Relaxed surfaces of KRu2S2 (I4/mmm)

Miller indices refer to the conventional cell with roughly a = 4.0 Å, c = 12.3 Å. A slab's termination, or an adsorbate's site, needn't be the most stable one. Unless it was free, the lattice is the bulk crystal's, which may come from another functional.

A (001) slab (4 K, 8 Ru and 8 S atoms), relaxed in r2SCAN:
20
Lattice="5.5534 0 0 0 5.5534 0 0 0 28.127" pbc="T T F"
K 0 0 8.03
S 2.777 0 9.695
S 0 2.777 9.695
Ru 1.387 1.387 10.923
Ru 4.166 1.387 10.923
Ru 1.387 4.166 10.923
Ru 4.166 4.166 10.923
S 0 0 12.138
S 2.777 2.777 12.131
K 2.777 0 14.064
K 0 2.777 14.064
S 0 0 15.996
S 2.777 2.777 15.989
Ru 1.389 1.389 17.204
Ru 4.164 1.389 17.204
Ru 1.389 4.164 17.204
Ru 4.164 4.164 17.204
S 2.777 0 18.432
S 0 2.777 18.432
K 2.777 2.777 20.097

A (112) slab (6 K, 12 Ru and 12 S atoms), relaxed in r2SCAN:
30
Lattice="5.5534 0 0 0 6.8697 0 0 0 29.8141" pbc="T T F"
S 0 3.958 7.807
K 2.777 5.871 7.906
Ru 1.399 2.409 8.679
Ru 4.154 2.409 8.679
S 0 0.734 9.288
S 2.777 2.916 10.316
K 0 4.707 10.903
Ru 1.38 1.195 11.1
Ru 4.174 1.195 11.1
S 2.777 6.423 11.862
S 0 1.748 12.839
Ru 1.387 0.07 13.637
Ru 4.166 0.07 13.637
K 2.777 3.523 13.585
S 0 5.275 14.419
S 2.777 0.608 15.395
K 0 2.36 16.229
Ru 1.39 5.813 16.178
Ru 4.164 5.813 16.178
S 2.777 4.135 16.975
S 0 6.33 17.952
Ru 1.397 4.688 18.714
Ru 4.156 4.688 18.714
K 2.777 1.176 18.911
S 0 2.967 19.498
S 2.777 5.149 20.526
Ru 1.377 3.474 21.135
Ru 4.176 3.474 21.135
K 0 0.012 21.908
S 2.777 1.925 22.007

A (101) slab (4 K, 8 Ru and 8 S atoms), relaxed in r2SCAN:
20
Lattice="3.9269 0 0 -1.9634 6.5831 0 0 0 29.4049" pbc="T T F"
S 1.963 1.514 7.714
Ru 0 2.473 8.286
K 1.963 5.565 8.47
Ru 1.963 1.862 10.049
S 0 3.024 10.427
S 1.963 0.126 11.52
Ru 0 1.268 11.917
K 1.963 4.29 12.758
Ru 1.963 0.691 13.778
S 0 1.822 14.153
S 0 5.489 15.252
Ru 0 0.036 15.627
K 1.963 3.02 16.647
Ru 0 6.042 17.488
S 0 0.602 17.885
S 0 4.286 18.978
Ru 1.963 5.448 19.356
K 1.963 1.745 20.935
Ru 0 4.838 21.119
S 1.963 5.796 21.691

A (102) slab (7 K, 14 Ru and 14 S atoms), relaxed in r2SCAN:
35
Lattice="3.9269 0 0 0 14.8193 0 0 0 26.841" pbc="T T F"
S 0 7.083 7.876
K 1.963 4.467 8.34
Ru 1.963 0.796 8.555
Ru 1.963 7.903 8.647
S 0 1.82 9.012
S 1.963 13.537 9.353
K 0 10.808 9.629
Ru 0 14.528 10.071
Ru 0 6.918 10.226
S 1.963 7.957 10.857
S 0 4.899 11.268
K 1.963 2.265 11.704
Ru 1.963 13.359 11.653
Ru 1.963 5.916 11.915
S 0 14.366 12.33
S 1.963 11.259 12.606
Ru 0 12.248 13.258
K 0 8.576 13.421
Ru 0 4.904 13.583
S 1.963 5.892 14.235
S 0 2.785 14.511
Ru 1.963 11.236 14.926
K 1.963 0.068 15.137
Ru 1.963 3.793 15.188
S 0 12.253 15.573
S 1.963 9.194 15.984
Ru 0 10.234 16.615
Ru 0 2.624 16.77
K 0 6.344 17.212
S 1.963 3.614 17.488
S 0 0.513 17.829
Ru 1.963 9.249 18.194
Ru 1.963 1.537 18.286
K 1.963 12.685 18.501
S 0 10.069 18.965

A (103) slab (5 K, 10 Ru and 10 S atoms), relaxed in r2SCAN:
25
Lattice="3.9269 0 0 -1.9634 8.6127 0 0 0 28.4521" pbc="T T F"
Ru 1.963 2.326 7.955
S 1.963 0.138 8.396
K 1.963 5.993 8.435
S 0 3.262 8.573
Ru 0 0.996 9.264
Ru 0 8.214 10.654
S 0 5.997 11.248
K 1.963 3.278 11.271
S 0 0.492 11.474
Ru 1.963 6.867 12.081
Ru 0 5.529 13.51
S 0 3.306 14.107
K 1.963 0.556 14.226
S 1.963 6.419 14.345
Ru 1.963 4.195 14.942
Ru 0 2.857 16.371
S 0 0.62 16.978
S 1.963 3.728 17.204
K 0 6.446 17.181
Ru 1.963 1.51 17.798
Ru 0 0.116 19.188
S 1.963 6.462 19.879
K 0 3.731 20.017
S 1.963 0.974 20.056
Ru 0 7.398 20.497

A (305) slab (9 K, 18 Ru and 18 S atoms), relaxed in r2SCAN:
45
Lattice="3.9269 0 0 -1.9634 21.2537 0 0 0 26.5532" pbc="T T F"
S 0 7.404 7.811
Ru 1.963 8.303 8.509
K 1.963 4.82 8.551
S 1.963 14 8.842
Ru 1.963 1.153 9.131
K 0 11.351 9.229
S 0 2.22 9.495
Ru 0 14.851 9.581
S 0 20.424 10.132
Ru 0 7.46 10.158
K 1.963 17.761 10.54
Ru 0 0.221 10.75
S 1.963 8.541 10.706
Ru 1.963 13.921 11.189
S 0 5.523 11.344
S 0 14.986 11.786
Ru 1.963 6.581 11.916
K 1.963 2.895 12.126
S 1.963 11.94 12.317
Ru 0 20.454 12.434
Ru 0 12.983 12.908
S 0 0.248 13.027
K 0 9.332 13.277
S 0 18.416 13.526
Ru 0 5.681 13.645
Ru 1.963 19.464 14.119
S 1.963 6.725 14.236
K 1.963 15.77 14.427
Ru 1.963 12.084 14.637
S 0 3.679 14.767
S 0 13.141 15.209
Ru 1.963 4.744 15.364
S 1.963 10.123 15.847
Ru 0 18.443 15.803
K 1.963 0.904 16.013
Ru 0 11.205 16.396
S 1.963 19.495 16.421
Ru 0 3.813 16.972
S 0 16.445 17.058
K 0 7.313 17.325
Ru 1.963 17.511 17.422
S 1.963 4.664 17.711
Ru 1.963 10.362 18.045
K 1.963 13.845 18.002
S 0 11.261 18.742

A (307) slab (10 K, 20 Ru and 20 S atoms), relaxed in r2SCAN:
50
Lattice="3.9269 0 0 -1.9634 23.3289 0 0 0 25.9853" pbc="T T F"
S 0 6.724 7.839
Ru 1.963 0.356 8.111
K 1.963 4.071 8.126
S 0 1.357 8.617
Ru 1.963 7.501 8.661
S 0 21.566 8.803
Ru 1.963 15.084 9.198
K 1.963 18.784 9.196
Ru 1.963 22.523 9.571
S 0 16.092 9.698
S 1.963 12.984 9.927
K 0 10.285 9.994
Ru 0 6.419 10.168
Ru 0 13.942 10.678
S 1.963 7.413 10.874
S 0 4.324 11.039
Ru 0 21.287 11.095
K 1.963 1.657 11.326
Ru 1.963 5.29 11.767
S 1.963 22.254 11.821
S 0 19.14 11.922
Ru 1.963 12.711 12.216
K 1.963 16.395 12.396
Ru 1.963 20.085 12.636
S 0 13.674 12.938
S 1.963 10.555 13.047
Ru 0 4.145 13.349
K 0 7.834 13.589
Ru 0 11.519 13.769
S 1.963 5.09 14.063
S 0 1.976 14.164
Ru 0 18.94 14.218
K 0 22.573 14.659
Ru 1.963 2.943 14.891
S 1.963 19.906 14.946
S 0 16.816 15.111
Ru 1.963 10.288 15.308
Ru 1.963 17.81 15.817
K 1.963 13.944 15.991
S 0 11.246 16.059
S 1.963 8.138 16.287
Ru 0 1.707 16.414
K 0 5.446 16.789
Ru 0 9.146 16.787
S 1.963 2.663 17.182
Ru 0 16.729 17.324
S 1.963 22.873 17.368
Ru 1.963 0.545 17.875
K 0 20.158 17.86
S 1.963 17.506 18.146

A (100) slab (6 K, 12 Ru and 12 S atoms), relaxed in r2SCAN:
30
Lattice="3.9269 0 0 0 12.567 0 0 0 25.3771" pbc="T T F"
K 0 0 7.408
S 0 4.001 7.587
S 0 8.566 7.587
Ru 1.963 2.931 7.894
Ru 1.963 9.636 7.894
K 1.963 6.284 8.873
S 1.963 1.853 9.819
Ru 0 3.073 9.753
Ru 0 9.494 9.753
S 1.963 10.714 9.819
Ru 1.963 3.129 11.718
S 0 4.329 11.657
S 0 8.238 11.657
Ru 1.963 9.438 11.718
K 0 0 11.819
K 1.963 6.284 13.558
S 1.963 1.954 13.72
Ru 0 3.154 13.659
Ru 0 9.413 13.659
S 1.963 10.613 13.72
Ru 1.963 3.21 15.624
S 0 4.43 15.558
S 0 8.137 15.558
Ru 1.963 9.357 15.624
K 0 0 16.505
Ru 0 3.352 17.483
Ru 0 9.215 17.483
S 1.963 2.283 17.79
S 1.963 10.284 17.79
K 1.963 6.284 17.969

A (104) slab (18 K, 36 Ru and 36 S atoms), relaxed in r2SCAN:
90
Lattice="7.8537 0 0 0 20.116 0 0 0 26.5995" pbc="T T F"
K 0 17.485 7.697
Ru 1.964 2.017 8.003
Ru 5.89 2.018 8.003
S 1.967 19.914 8.102
S 5.886 19.914 8.102
S 0 2.856 8.741
S 3.927 2.839 8.76
K 1.961 5.557 8.979
K 5.892 5.558 8.978
Ru 0 0.508 9.105
Ru 3.927 0.499 9.098
Ru 0 10.503 9.203
Ru 3.927 10.501 9.202
S 0 8.273 9.329
S 3.927 8.271 9.328
S 1.965 11.334 9.943
S 5.889 11.333 9.942
Ru 1.96 18.976 10.211
Ru 5.894 18.977 10.211
Ru 1.963 8.996 10.312
Ru 5.89 8.996 10.311
K 3.927 13.933 10.278
K 0.001 13.869 10.393
S 1.961 16.658 10.41
S 5.893 16.659 10.406
S 0.001 19.71 11.178
S 3.927 19.702 11.168
K 1.963 2.433 11.41
K 5.891 2.437 11.407
Ru 0 17.394 11.364
Ru 3.927 17.394 11.365
Ru 0 7.42 11.481
Ru 3.927 7.42 11.481
S 0 5.137 11.739
S 3.927 5.137 11.739
S 1.964 8.176 12.427
S 5.89 8.175 12.426
Ru 1.963 15.909 12.634
Ru 5.891 15.907 12.626
Ru 1.963 5.875 12.677
Ru 5.89 5.875 12.677
K 0.001 10.927 12.686
K 3.926 10.948 12.669
S 1.963 13.653 13.049
S 5.891 13.655 13.043
S 0 16.704 13.556
S 3.927 16.707 13.551
Ru 0 4.368 13.923
Ru 3.927 4.368 13.922
K 1.964 19.411 13.931
K 5.889 19.432 13.914
Ru -0.001 14.452 13.974
Ru 3.927 14.45 13.966
S 0 2.068 14.173
S 3.927 2.068 14.172
S 1.964 5.107 14.861
S 5.89 5.107 14.86
Ru 1.964 2.823 15.119
Ru 5.89 2.823 15.119
K 0 7.807 15.192
K 3.927 7.81 15.19
Ru 1.963 12.966 15.235
Ru 5.89 12.965 15.236
S 5.89 10.65 15.422
S 1.964 10.657 15.432
S 3.929 13.701 16.189
S 7.851 13.7 16.193
K 5.889 16.491 16.207
Ru 0 1.247 16.288
Ru 3.927 1.247 16.288
K 1.963 16.426 16.321
Ru 3.93 11.383 16.389
Ru 7.85 11.382 16.388
S 0.001 19.026 16.657
S 3.926 19.026 16.657
S 1.964 1.972 17.271
S 5.89 1.97 17.271
Ru 1.964 19.859 17.397
Ru 5.89 19.856 17.397
Ru 1.963 9.744 17.502
Ru 5.89 9.736 17.494
K 3.929 4.687 17.62
K 7.852 4.686 17.621
S 1.963 7.404 17.839
S 5.89 7.387 17.859
S 0.004 10.445 18.497
S 3.923 10.446 18.497
Ru 0 8.225 18.596
Ru 3.927 8.226 18.596
K 5.89 12.874 18.903

A (301) slab (8 K, 16 Ru and 16 S atoms), relaxed in r2SCAN:
40
Lattice="3.9269 0 0 -1.9634 18.9525 0 0 0 25.5767" pbc="T T F"
S 0 8.468 7.646
K 0 12.579 7.948
Ru 1.963 9.522 8.036
S 0 16.56 8.573
Ru 1.963 15.464 8.738
S 1.964 2.042 8.853
K 1.963 6.112 8.862
Ru 0 3.086 9.236
Ru 0 9.221 9.872
S 1.963 10.428 10.049
K 1.963 18.654 10.178
S 1.963 14.172 10.529
Ru 0 15.389 10.613
Ru 1.964 2.774 11.082
S 0 3.981 11.255
S 0 7.789 11.646
Ru 1.963 8.977 11.822
K 0 12.091 12.234
Ru 1.963 15.217 12.561
S 0 16.405 12.692
S 1.964 1.327 12.884
Ru 0 2.515 13.015
K 1.963 5.641 13.343
Ru 0 8.755 13.755
S 1.963 9.943 13.931
S 1.963 13.751 14.321
Ru 0 14.958 14.495
Ru 1.964 2.343 14.964
S 0 3.56 15.048
K 1.963 18.031 15.399
S 0 7.304 15.528
Ru 1.963 8.511 15.704
Ru 1.963 14.646 16.341
K 0 11.62 16.715
S 0 15.69 16.724
Ru 0 2.268 16.839
S 1.964 1.172 17.004
Ru 0 8.21 17.541
K 1.963 5.153 17.629
S 1.963 9.264 17.931

A (215) slab (8 K, 16 Ru and 16 S atoms), relaxed in r2SCAN:
40
Lattice="8.7807 0 0 -4.3904 7.6654 0 0 0 26.4011" pbc="T T F"
K 2.181 1.705 7.788
S 4.391 4.119 7.786
Ru 2.669 5.521 7.971
S 3.558 7.493 8.558
Ru 5.264 6.003 8.696
S 0.852 5.035 9.197
K 6.99 2.894 9.284
Ru -0.881 6.496 9.38
S 4.405 0.831 9.977
Ru 1.782 7.05 9.987
S -2.612 6.047 10.7
Ru 4.398 7.601 10.709
K 3.497 3.969 10.933
Ru 2.654 0.433 11.416
S 0.898 1.909 11.426
Ru 5.278 0.942 12.123
S 2.648 7.114 12.094
K 0.009 4.997 12.429
Ru 7.902 1.469 12.836
S 6.134 2.943 12.863
S 3.525 0.456 13.538
Ru 1.757 1.93 13.566
K 5.259 6.067 13.972
Ru 4.381 2.457 14.278
S 2.621 3.95 14.307
S -0.019 1.49 14.975
Ru 7.005 2.966 14.985
K 1.771 7.096 15.468
Ru 0.871 3.463 15.692
S -0.9 5.017 15.701
S 5.254 2.568 16.424
Ru 3.486 4.014 16.414
Ru 6.15 4.568 17.021
K 2.668 0.505 17.117
S 4.417 6.029 17.204
Ru 0.004 5.061 17.705
S 1.71 3.571 17.843
Ru 2.599 5.543 18.43
K 7.478 1.694 18.614
S 0.878 6.945 18.615
